Relaxed surfaces of InBiF8 (P6222)

Miller indices refer to the conventional cell with roughly a = 7.3 Å, c = 10.3 Å. A slab's termination, or an adsorbate's site, needn't be the most stable one. Unless it was free, the lattice is the bulk crystal's, which may come from another functional.

A (11-20) slab (9 Bi, 72 F and 9 In atoms), relaxed in r2SCAN+rVV10 with the first 32 atoms held:
90
Lattice="10.4735 0 0 0 12.8389 0 0 0 25.5788" pbc="T T F"
Bi 8.728 3.21 10.936
Bi 1.746 9.629 10.936
F 3.847 6.286 11.328
F 6.627 6.553 11.328
F 10.118 1.877 11.551
F 0.356 10.961 11.551
F 1.746 0.602 11.746
F 8.728 12.237 11.746
F 7.338 2.011 11.783
F 3.135 10.828 11.783
F 8.728 4.191 12.636
F 1.746 8.648 12.636
In 0 0 12.789
In 3.491 0 12.789
In 6.982 0 12.789
F 5.237 1.205 12.789
F 5.237 4.456 12.789
Bi 5.237 6.419 12.789
F 5.237 8.383 12.789
F 5.237 11.634 12.789
F 1.746 4.191 12.942
F 8.728 8.648 12.942
F 8.728 0.602 13.833
F 3.135 2.011 13.796
F 7.338 10.828 13.796
F 1.746 12.237 13.833
F 0.356 1.877 14.028
F 10.118 10.961 14.028
F 6.627 6.286 14.251
F 3.847 6.553 14.251
Bi 1.746 3.21 14.643
Bi 8.728 9.629 14.643
F 10.172 5.199 7.379
F 7.456 7.015 7.353
F 1.481 4.852 7.488
F 9.85 8.171 7.641
F 3.075 4.764 7.73
Bi 8.076 9.414 7.719
F 3.832 12.17 7.72
F 6.632 11.365 7.94
F 1.995 7.389 7.97
F 5.766 1.221 8.516
F 5.092 7.608 8.635
In 0.189 6.621 8.788
F 9.251 10.514 8.895
In 3.458 6.469 9.117
Bi 5.204 12.28 9.129
F 5.127 5.21 9.192
In 6.832 6.446 9.183
F 1.836 10.559 9.221
F 8.57 2.149 9.292
F 7.339 8.592 9.479
F 8.85 6.484 9.724
F 4.84 10.436 9.73
F 1.693 5.885 10.02
F 7.316 4.417 10.051
F 10.206 4.303 10.166
F 0.34 8.308 10.244
F 3.179 8.384 10.229
F 3.949 0.224 10.538
F 6.605 12.442 10.59
F 6.524 0.224 15.041
F 3.868 12.442 14.989
F 10.134 8.308 15.334
F 7.294 8.384 15.35
F 0.267 4.303 15.413
F 3.157 4.417 15.528
F 8.78 5.885 15.559
F 5.633 10.436 15.849
F 1.624 6.484 15.855
F 3.135 8.592 16.1
F 1.903 2.149 16.287
F 5.346 5.21 16.386
In 3.642 6.446 16.396
F 8.638 10.559 16.358
Bi 5.269 12.28 16.45
In 7.016 6.469 16.462
F 1.223 10.514 16.684
In 10.285 6.621 16.791
F 5.382 7.608 16.944
F 4.708 1.221 17.063
F 8.479 7.389 17.608
F 3.842 11.365 17.639
F 7.398 4.764 17.848
F 0.624 8.171 17.938
Bi 2.398 9.414 17.86
F 6.641 12.17 17.859
F 8.992 4.852 18.091
F 0.302 5.199 18.2
F 3.018 7.015 18.226

A (11-20) slab (15 Bi, 120 F and 15 In atoms), relaxed in r2SCAN+rVV10 with the first 52 atoms held:
150
Lattice="10.4735 0 0 0 12.8389 0 0 0 32.9914" pbc="T T F"
F 1.746 4.191 12.942
F 8.728 8.648 12.942
F 8.728 0.602 13.833
F 3.135 2.011 13.796
F 7.338 10.828 13.796
F 1.746 12.237 13.833
F 0.356 1.877 14.028
F 10.118 10.961 14.028
F 6.627 6.286 14.251
F 3.847 6.553 14.251
Bi 1.746 3.21 14.643
Bi 8.728 9.629 14.643
F 6.627 0.133 15.034
F 3.847 12.705 15.034
F 0.356 4.542 15.258
F 10.118 8.297 15.258
F 3.135 4.409 15.489
F 8.728 5.817 15.453
F 1.746 7.022 15.453
F 7.338 8.43 15.489
F 1.746 2.228 16.343
F 8.728 10.611 16.343
Bi 5.237 0 16.496
F 5.237 1.963 16.496
F 5.237 5.215 16.496
In 0 6.419 16.496
In 3.491 6.419 16.496
In 6.982 6.419 16.496
F 5.237 7.624 16.496
F 5.237 10.876 16.496
F 8.728 2.228 16.649
F 1.746 10.611 16.649
F 7.338 4.409 17.503
F 1.746 5.817 17.539
F 8.728 7.022 17.539
F 3.135 8.43 17.503
F 10.118 4.542 17.734
F 0.356 8.297 17.734
F 3.847 0.133 17.957
F 6.627 12.705 17.957
Bi 8.728 3.21 18.349
Bi 1.746 9.629 18.349
F 3.847 6.286 18.741
F 6.627 6.553 18.741
F 10.118 1.877 18.964
F 0.356 10.961 18.964
F 1.746 0.602 19.159
F 7.338 2.011 19.195
F 3.135 10.828 19.195
F 8.728 12.237 19.159
F 8.728 4.191 20.049
F 1.746 8.648 20.049
F 10.256 5.364 7.089
F 1.544 4.956 7.323
F 7.321 6.93 7.446
F 9.806 8.117 7.643
F 3.103 4.796 7.704
F 3.78 12.047 7.765
Bi 7.994 9.262 7.9
F 6.593 11.289 7.964
F 2.088 7.398 8.171
F 5.688 1.12 8.615
In 0.218 6.557 8.714
F 8.554 1.477 9.037
F 9.186 10.395 9.037
F 5.097 5.031 9.149
F 5.116 7.488 9.141
Bi 5.163 12.146 9.162
In 6.855 6.198 9.27
In 3.441 6.312 9.32
F 1.965 10.281 9.263
F 10.261 3.714 9.403
F 7.382 4.028 9.416
F 8.926 6.112 9.658
F 7.495 8.299 9.68
F 4.822 10.295 9.765
F 1.586 5.659 9.996
F 0.269 8.2 10.233
Bi 8.773 2.865 10.403
F 3.918 0.075 10.586
F 6.571 12.264 10.628
F 3.025 8.071 10.686
Bi 1.635 9.52 11.033
F 10.097 1.711 11.43
F 3.809 5.735 11.419
F 6.662 5.908 11.39
F 0.361 11.032 11.421
F 7.36 1.909 11.529
F 1.787 0.618 11.763
F 8.733 12.183 11.778
F 8.853 4.192 11.854
F 3.026 10.689 11.926
F 5.29 8.017 12.404
In 0.006 0.001 12.781
F 5.272 1.194 12.783
Bi 5.215 6.113 12.839
F 1.253 8.692 12.77
In 3.5 12.815 12.793
In 6.985 12.82 12.764
F 5.2 11.608 12.873
F 5.181 4.189 13.177
F 5.293 4.189 19.815
F 5.274 11.608 20.119
In 10.467 0.001 20.211
F 5.201 1.194 20.208
Bi 5.259 6.113 20.152
F 9.221 8.692 20.221
In 3.488 12.82 20.227
In 6.974 12.815 20.199
F 5.183 8.017 20.587
F 1.621 4.192 21.137
F 7.447 10.689 21.066
F 8.687 0.618 21.229
F 1.74 12.183 21.214
F 3.113 1.909 21.462
F 0.376 1.711 21.562
F 6.665 5.735 21.572
F 3.812 5.908 21.602
F 10.113 11.032 21.571
Bi 8.838 9.52 21.958
F 7.448 8.071 22.305
F 6.555 0.075 22.405
F 3.903 12.264 22.363
Bi 1.7 2.865 22.588
F 10.205 8.2 22.758
F 8.888 5.659 22.995
F 5.652 10.295 23.227
F 1.548 6.112 23.333
F 2.978 8.299 23.311
F 0.213 3.714 23.588
F 3.092 4.028 23.575
In 3.619 6.198 23.721
In 7.033 6.312 23.672
F 8.509 10.281 23.728
F 5.377 5.031 23.843
F 5.358 7.488 23.85
Bi 5.311 12.146 23.83
F 1.919 1.477 23.954
F 1.287 10.395 23.955
In 10.256 6.557 24.278
F 4.785 1.12 24.377
F 8.385 7.398 24.821
F 3.88 11.289 25.028
Bi 2.479 9.262 25.091
F 6.693 12.047 25.227
F 7.371 4.796 25.288
F 0.668 8.117 25.348
F 3.152 6.93 25.545
F 8.93 4.956 25.668
F 0.218 5.364 25.903

A (10-12) slab (9 Bi, 72 F and 9 In atoms), relaxed in r2SCAN+rVV10 with the first 30 atoms held:
90
Lattice="7.4126 0 0 0 16.569 0 0 0 26.0423" pbc="T T F"
F 6.369 10.397 11.288
F 1.238 12.264 11.559
In 3.706 1.646 11.669
F 7.26 15.385 11.724
F 0 4.271 11.78
F 5.951 1.975 11.86
F 6.406 7.494 11.863
F 1.461 1.768 12.029
F 1.043 9.464 12.049
F 6.174 12.714 12.11
F 3.706 3.683 12.26
Bi 5.559 14.625 12.345
F 4.713 16.432 12.664
Bi 0 2.75 13.021
In 0 11.034 13.021
F 3.859 13.864 12.965
F 3.859 8.204 13.077
F 4.713 5.636 13.378
Bi 5.559 7.444 13.697
F 3.706 1.816 13.783
F 6.174 9.354 13.932
F 1.461 3.732 14.014
F 1.043 12.604 13.993
F 5.951 3.525 14.182
F 6.406 14.574 14.18
F 0 1.228 14.262
F 7.26 6.683 14.318
In 3.706 3.853 14.374
F 1.238 9.804 14.484
F 6.369 11.671 14.754
F 1.07 14.895 6.485
F 2.469 14.89 6.649
F 0.264 4.637 7.142
F 4.427 8.046 7.206
F 2.975 3.452 7.302
F 1.848 12.327 7.586
F 4.674 15.234 7.666
F 2.338 0.605 8.118
F 2.516 6.286 8.053
Bi 1.454 2.652 8.29
F 0.007 8.067 8.319
In 0.382 6.057 8.539
F 5.599 6.041 8.749
Bi 3.996 7.37 8.986
In 3.662 15.959 9.152
F 0.727 10.517 9.269
F 2.611 8.736 9.416
F 7.158 13.171 9.415
Bi 1.549 12.408 9.523
F 1.094 4.407 9.553
F 2.261 14.329 9.563
F 5.33 8.676 9.788
F 2.804 2.552 9.926
F 3.331 11.696 9.936
F 4.837 0.908 9.979
F 0.851 6.927 10.371
In 0.037 8.845 10.358
F 4.883 14.603 10.428
F 3.743 6.394 10.66
F 2.724 16.494 10.94
F 2.724 5.574 15.102
F 3.743 15.674 15.382
F 4.883 7.465 15.615
In 0.037 13.223 15.684
F 0.851 15.141 15.671
F 2.804 2.947 16.116
F 4.837 4.591 16.063
F 3.331 10.373 16.107
F 5.33 13.392 16.254
F 1.094 1.092 16.49
F 2.261 7.74 16.479
Bi 1.549 9.66 16.519
F 7.158 8.897 16.627
F 2.611 13.332 16.626
F 0.727 11.551 16.773
In 3.662 6.109 16.89
Bi 3.996 14.698 17.056
F 5.599 16.028 17.293
In 0.382 16.011 17.503
F 0.007 14.001 17.724
Bi 1.454 2.847 17.752
F 2.338 4.894 17.924
F 2.516 15.782 17.989
F 4.674 6.834 18.377
F 1.848 9.741 18.456
F 2.975 2.047 18.74
F 4.427 14.022 18.837
F 0.264 0.862 18.9
F 2.469 7.178 19.393
F 1.07 7.174 19.557

A (10-12) slab (15 Bi, 120 F and 15 In atoms), relaxed in r2SCAN+rVV10 with the first 58 atoms held:
150
Lattice="7.4126 0 0 0 16.569 0 0 0 34.158" pbc="T T F"
F 3.859 8.204 13.077
F 4.713 5.636 13.378
Bi 5.559 7.444 13.697
F 3.706 1.816 13.783
F 6.174 9.354 13.932
F 1.461 3.732 14.014
F 1.043 12.604 13.993
F 5.951 3.525 14.182
F 6.406 14.574 14.18
F 0 1.228 14.262
F 7.26 6.683 14.318
In 3.706 3.853 14.374
F 1.238 9.804 14.484
F 6.369 11.671 14.754
F 2.663 5.423 15.346
F 4.944 7.29 15.617
In 0 13.241 15.726
F 3.553 10.411 15.782
F 3.706 15.866 15.838
F 2.699 2.52 15.921
F 2.245 13.569 15.918
F 4.749 4.49 16.107
F 5.168 13.362 16.087
F 2.468 7.74 16.168
F 0 15.278 16.318
Bi 1.853 9.65 16.403
F 1.007 11.458 16.722
F 0.153 8.89 17.023
F 0.153 3.23 17.135
In 3.706 6.06 17.079
Bi 3.706 14.344 17.079
F 1.007 0.662 17.436
Bi 1.853 2.469 17.755
F 0 13.411 17.84
F 2.468 4.38 17.99
F 4.749 7.63 18.051
F 5.168 15.326 18.072
F 2.699 9.6 18.237
F 2.245 15.119 18.24
F 3.706 12.823 18.32
F 3.553 1.709 18.376
In 0 15.448 18.432
F 4.944 4.83 18.542
F 2.663 6.697 18.812
F 6.369 0.449 19.404
F 1.238 2.315 19.674
F 7.26 5.437 19.84
In 3.706 8.267 19.784
F 0 10.891 19.896
F 5.951 8.595 19.976
F 6.406 14.115 19.979
F 1.461 8.388 20.144
F 6.174 2.765 20.226
F 1.043 16.085 20.165
F 3.706 10.304 20.375
Bi 5.559 4.676 20.461
F 4.713 6.484 20.78
F 3.859 3.916 21.081
F 1.299 15.091 5.894
F 2.543 14.853 6.517
F 2.744 3.298 7.305
F 4.446 7.783 7.264
F 1.075 12.55 7.355
F 0.169 4.409 7.617
F 4.422 14.754 7.972
F 2.302 0.475 8.219
F 2.572 6.139 8.341
F 0.146 7.869 8.498
Bi 1.437 2.515 8.57
In 0.469 5.885 8.939
F 5.672 5.993 9.069
Bi 4.061 7.339 9.125
F 0.534 10.478 9.167
Bi 1.09 12.481 9.313
In 3.452 15.74 9.331
F 2.965 11.919 9.423
F 2.652 8.722 9.455
F 6.623 13.013 9.463
F 1.692 14.441 9.494
F 5.413 8.74 9.691
F 3.139 2.453 9.869
F 1.297 4.267 9.919
F 4.847 0.496 10.147
In 0.142 8.826 10.427
F 0.969 6.916 10.667
F 4.216 14.247 10.782
F 3.775 6.506 10.869
F 2.58 16.523 11.086
F 6.369 10.252 11.429
F 1.052 12.242 11.355
F 6.861 15.109 11.476
In 3.783 1.587 11.688
F 1.375 2.008 11.796
F 5.976 1.966 11.818
F 6.278 7.502 11.798
F 7.147 4.423 11.978
F 1.261 9.598 11.994
F 3.693 3.653 12.248
F 5.943 12.548 12.275
Bi 5.309 14.456 12.484
F 4.711 16.357 12.797
Bi 7.399 2.775 13.029
In 0.034 11.051 13.026
F 3.761 13.819 13.505
F 3.761 14.87 20.653
In 0.034 1.069 21.132
Bi 7.399 9.345 21.129
F 4.711 12.332 21.361
Bi 5.309 14.233 21.674
F 3.693 8.466 21.91
F 5.943 16.141 21.883
F 1.261 2.522 22.164
F 7.147 7.697 22.18
F 5.976 10.154 22.34
F 6.278 4.618 22.36
F 1.375 10.112 22.362
In 3.783 10.533 22.47
F 6.369 1.867 22.729
F 6.861 13.58 22.682
F 1.052 16.447 22.803
F 2.58 12.166 23.072
F 3.775 5.614 23.289
F 4.216 14.442 23.376
F 0.969 5.203 23.491
In 0.142 3.293 23.731
F 4.847 11.624 24.011
F 1.297 7.853 24.239
F 3.139 9.667 24.289
F 5.413 3.38 24.467
F 2.965 0.201 24.735
F 2.652 3.397 24.703
F 1.692 14.247 24.664
F 6.623 15.676 24.695
In 3.452 12.948 24.827
Bi 1.09 16.208 24.845
F 0.534 1.642 24.991
Bi 4.061 4.781 25.033
F 5.672 6.127 25.089
In 0.469 6.234 25.219
Bi 1.437 9.604 25.588
F 0.146 4.251 25.66
F 2.572 5.981 25.817
F 2.302 11.645 25.939
F 4.422 13.935 26.186
F 0.169 7.711 26.541
F 1.075 16.138 26.803
F 4.446 4.337 26.894
F 2.744 8.821 26.853
F 2.543 13.836 27.641
F 1.299 13.598 28.264
